Relaxed structures: P63/mcm Ta5N6(10-12) on Cmcm VB(111)

1 cell of Ta5N6(10-12) on 4 of VB(111), with [1-210] along [11-2]; the film is strained by +0.6% and −2.0% in the plane and +0.7% along its normal. The learned potential PET-MAD placed the film on the substrate, for up to three pairs of terminations. DFT then relaxed up to 6 Å on each side of the interface, with the rest of the substrate held and the rest of the film rigid, and the same atoms of each slab alone.

The interface (48 B, 48 N, 40 Ta and 48 V atoms), relaxed in r2SCAN+rVV10:
184
Lattice="3.1481 4.1372 0 -10.6362 8.2743 0 0 0 38.4" pbc="T T F"
B -3.955 3.394 6.653
B 0.278 3.394 6.653
B -9.273 7.531 6.653
B -5.04 7.531 6.653
V -1.88 3.98 6.865
V 2.353 3.98 6.865
V -7.198 8.117 6.865
V -2.965 8.117 6.865
B -0.78 2.115 7.247
V -3.987 5.568 7.236
V 0.246 5.568 7.236
B -6.098 6.252 7.247
B -1.865 6.252 7.247
V -9.305 9.705 7.236
V -5.072 9.705 7.236
B -7.183 10.389 7.247
B -1.802 2.777 8.647
B -7.12 6.914 8.647
B -2.887 6.914 8.647
B -8.205 11.052 8.647
V -3.926 3.448 8.839
V 0.307 3.448 8.839
V -9.244 7.585 8.839
V -5.011 7.585 8.839
V -0.725 0.89 9.221
V -6.043 5.027 9.221
V -1.81 5.027 9.221
V -7.128 9.164 9.221
B -3.927 5.685 9.409
B 0.306 5.685 9.409
B -9.245 9.822 9.409
B -5.012 9.822 9.409
B 0.359 2.241 10.694
B -4.959 6.379 10.694
B -0.726 6.378 10.694
B -6.044 10.516 10.694
V -1.758 2.899 10.865
V -7.076 7.037 10.865
V -2.843 7.037 10.865
V -8.161 11.174 10.865
V -3.878 4.482 11.274
V 0.355 4.482 11.274
V -9.196 8.619 11.274
V -4.963 8.619 11.274
B -0.676 1.002 11.448
B -5.994 5.139 11.448
B -1.761 5.139 11.448
B -7.079 9.276 11.448
B -1.708 1.704 12.728
B -7.026 5.841 12.728
B -2.793 5.841 12.728
B -8.111 9.978 12.728
V 0.409 2.349 12.897
V -4.905 6.487 12.919
V -0.682 6.493 12.911
V -5.989 10.626 12.906
V -1.714 3.937 13.318
V 2.527 3.938 13.298
V -7.027 8.081 13.326
V -2.797 8.078 13.325
B -3.826 4.593 13.502
B 0.401 4.611 13.464
B -9.138 8.731 13.483
B -4.908 8.744 13.495
B 0.463 1.147 14.761
B -4.862 5.278 14.8
B -0.626 5.282 14.775
B -5.94 9.429 14.783
V -1.665 1.793 14.94
V -8.049 10.08 14.936
V -6.975 5.949 14.98
V -2.739 5.926 14.977
V 0.468 3.379 15.263
V -4.885 7.508 15.339
V -3.772 3.379 15.379
V -9.088 7.527 15.358
B -1.654 4.037 15.549
B 2.576 4.057 15.515
B -2.758 8.181 15.549
B -6.975 8.207 15.568
B 1.533 4.739 16.847
B -8.025 8.938 16.823
V 0.502 1.26 16.944
B -2.691 4.729 16.872
B -3.789 8.88 16.871
V -4.841 5.314 17.026
V -5.912 9.555 17.032
V -0.585 5.354 17.076
B 0.478 3.395 17.228
V -1.626 2.77 17.426
V -2.754 6.955 17.432
B -4.805 7.53 17.368
B -3.732 3.489 17.516
B -9.009 7.673 17.469
V -8.009 11.225 17.465
V -6.877 7.122 17.738
N -6.306 9.096 18.927
N -0.652 5.446 19.084
Ta -2.55 4.714 19.199
Ta -4.185 8.616 19.2
Ta 0.444 3.66 19.299
N -3.219 6.715 19.463
Ta -6.05 11.099 19.542
N -8.111 11.524 19.462
N -1.452 2.861 19.688
N -7.111 6.513 19.79
Ta -0.304 1.103 20.289
Ta -5.078 5.925 20.266
N -4.008 4.072 20.6
N -8.875 8.798 20.582
Ta -0.013 6.272 20.736
Ta -6.808 8.397 20.686
N 0.974 4.479 21.224
N -4.828 7.941 21.165
Ta -2.73 7.466 21.403
Ta -8.654 10.809 21.416
N -6.572 10.313 21.613
N -1.728 5.594 21.663
N 0.207 1.778 22.308
N -5.609 5.271 22.3
Ta -3.478 4.756 22.568
Ta -9.394 8.121 22.573
N -2.537 2.822 22.79
N -7.294 7.703 22.776
Ta -5.311 7.191 23.049
Ta 1.583 5.159 23.063
N -3.287 6.766 23.42
N -8.109 11.543 23.409
Ta -1.233 6.184 23.688
Ta -7.022 9.685 23.669
N -0.155 4.327 23.969
N -4.976 9.111 23.962
Ta 0.78 2.463 24.231
Ta -2.947 8.688 24.219
N -4.109 4.032 24.556
N -8.862 8.919 24.553
Ta -2.025 3.588 24.782
Ta -7.905 7.002 24.783
N -5.81 6.487 25.049
N -1.001 1.679 25.054
N -1.742 5.551 25.711
N -6.553 10.354 25.709
Ta 0.351 5.037 25.976
Ta -5.528 8.448 25.979
N 1.307 3.121 26.21
N -3.448 8.002 26.204
Ta -1.454 7.489 26.528
Ta -8.329 9.581 26.519
N -2.58 2.923 26.8
N -7.402 7.713 26.798
Ta -0.547 2.352 27.094
Ta -6.335 5.867 27.087
N -4.29 5.308 27.361
N -10.116 8.769 27.363
Ta -2.257 4.849 27.681
Ta -6.004 11.045 27.685
N -0.276 4.332 27.98
N -5.021 9.236 27.98
Ta 1.788 3.904 28.186
Ta -4.078 7.335 28.185
N -1.981 6.816 28.437
N -7.821 10.27 28.439
N -1.047 1.739 29.163
N -5.878 6.511 29.167
Ta -4.833 4.635 29.359
Ta -9.612 9.474 29.358
N -2.751 4.122 29.588
N -8.585 7.569 29.587
Ta -0.674 3.844 30.117
Ta -4.638 9.753 30.109
N 1.274 3.188 30.299
N -3.523 8.012 30.299
Ta -2.477 6.192 30.388
Ta -7.353 10.912 30.395
N -0.453 5.695 30.93
N -6.35 9.054 30.93
Ta 1.698 5.223 30.957
Ta -5.348 7.069 30.961
Ta -3.299 3.513 31.409
N -4.186 5.407 31.429
Ta -8.149 8.256 31.409
N -10.194 8.635 31.43
N -1.387 2.902 31.777
N -7.08 6.557 31.785

The strained slab of P63/mcm Ta5N6(10-12) alone (48 N and 40 Ta atoms), relaxed in r2SCAN+rVV10:
88
Lattice="3.1481 4.1372 0 -10.6362 8.2743 0 0 0 25.92" pbc="T T F"
N -0.613 5.554 6.512
N -6.285 9.236 6.521
N 2.582 3.437 6.947
Ta 0.491 3.825 6.934
Ta -4.329 8.601 6.936
N -3.431 6.657 6.952
Ta -2.297 5.016 7.341
Ta -6.19 11.008 7.336
N -1.312 3.036 7.432
N -7.191 6.432 7.427
Ta -0.295 1.186 7.965
Ta -5.173 5.909 7.977
N -4.065 4.029 8.124
N -8.856 8.865 8.122
Ta 0.18 6.369 8.214
Ta -6.857 8.256 8.214
N 0.96 4.478 8.78
N -4.844 7.97 8.776
Ta -2.779 7.449 8.987
Ta -8.649 10.87 8.986
N -1.745 5.573 9.16
N -6.578 10.34 9.159
N 0.215 1.804 9.908
N -5.631 5.246 9.91
Ta -3.534 4.726 10.164
Ta -9.391 8.171 10.161
N -2.585 2.824 10.351
N -7.326 7.734 10.351
Ta 1.545 5.173 10.616
Ta -5.36 7.212 10.614
N -3.31 6.764 10.985
N -8.122 11.563 10.983
Ta -7.046 9.707 11.246
Ta -1.262 6.185 11.256
N -0.187 4.346 11.543
N -5.014 9.128 11.541
Ta 0.739 2.484 11.818
Ta -2.992 8.715 11.818
N -4.143 4.048 12.135
N -8.897 8.934 12.131
Ta -2.06 3.603 12.36
Ta -7.94 7.017 12.361
N -1.035 1.694 12.633
N -5.844 6.503 12.628
N -1.776 5.566 13.29
N -6.588 10.37 13.288
Ta 0.317 5.052 13.554
Ta -5.563 8.463 13.558
N 1.272 3.136 13.789
N -3.483 8.018 13.783
Ta -1.489 7.505 14.107
Ta -8.364 9.596 14.097
N -2.614 2.938 14.379
N -7.436 7.728 14.377
Ta -0.581 2.368 14.673
Ta -6.369 5.883 14.666
N -4.325 5.323 14.939
N -10.15 8.785 14.942
Ta -2.292 4.865 15.26
Ta -6.039 11.06 15.263
N -0.311 4.347 15.559
N -5.055 9.251 15.558
Ta 1.753 3.92 15.764
Ta -4.112 7.35 15.763
N -2.016 6.831 16.015
N -7.855 10.285 16.017
N -1.082 1.755 16.742
N -5.913 6.526 16.745
Ta -4.868 4.65 16.938
Ta -9.647 9.49 16.936
N -2.786 4.138 17.166
N -8.62 7.584 17.165
Ta -0.708 3.859 17.696
Ta -4.673 9.768 17.687
N 1.24 3.204 17.878
N -3.558 8.028 17.878
Ta -2.511 6.207 17.966
Ta -7.388 10.927 17.974
Ta 1.663 5.239 18.536
N -0.488 5.711 18.508
Ta -5.383 7.085 18.54
N -6.384 9.07 18.509
Ta -3.334 3.528 18.988
N -4.22 5.423 19.007
Ta -8.183 8.272 18.987
N -10.229 8.65 19.008
N -1.421 2.917 19.356
N -7.114 6.573 19.363
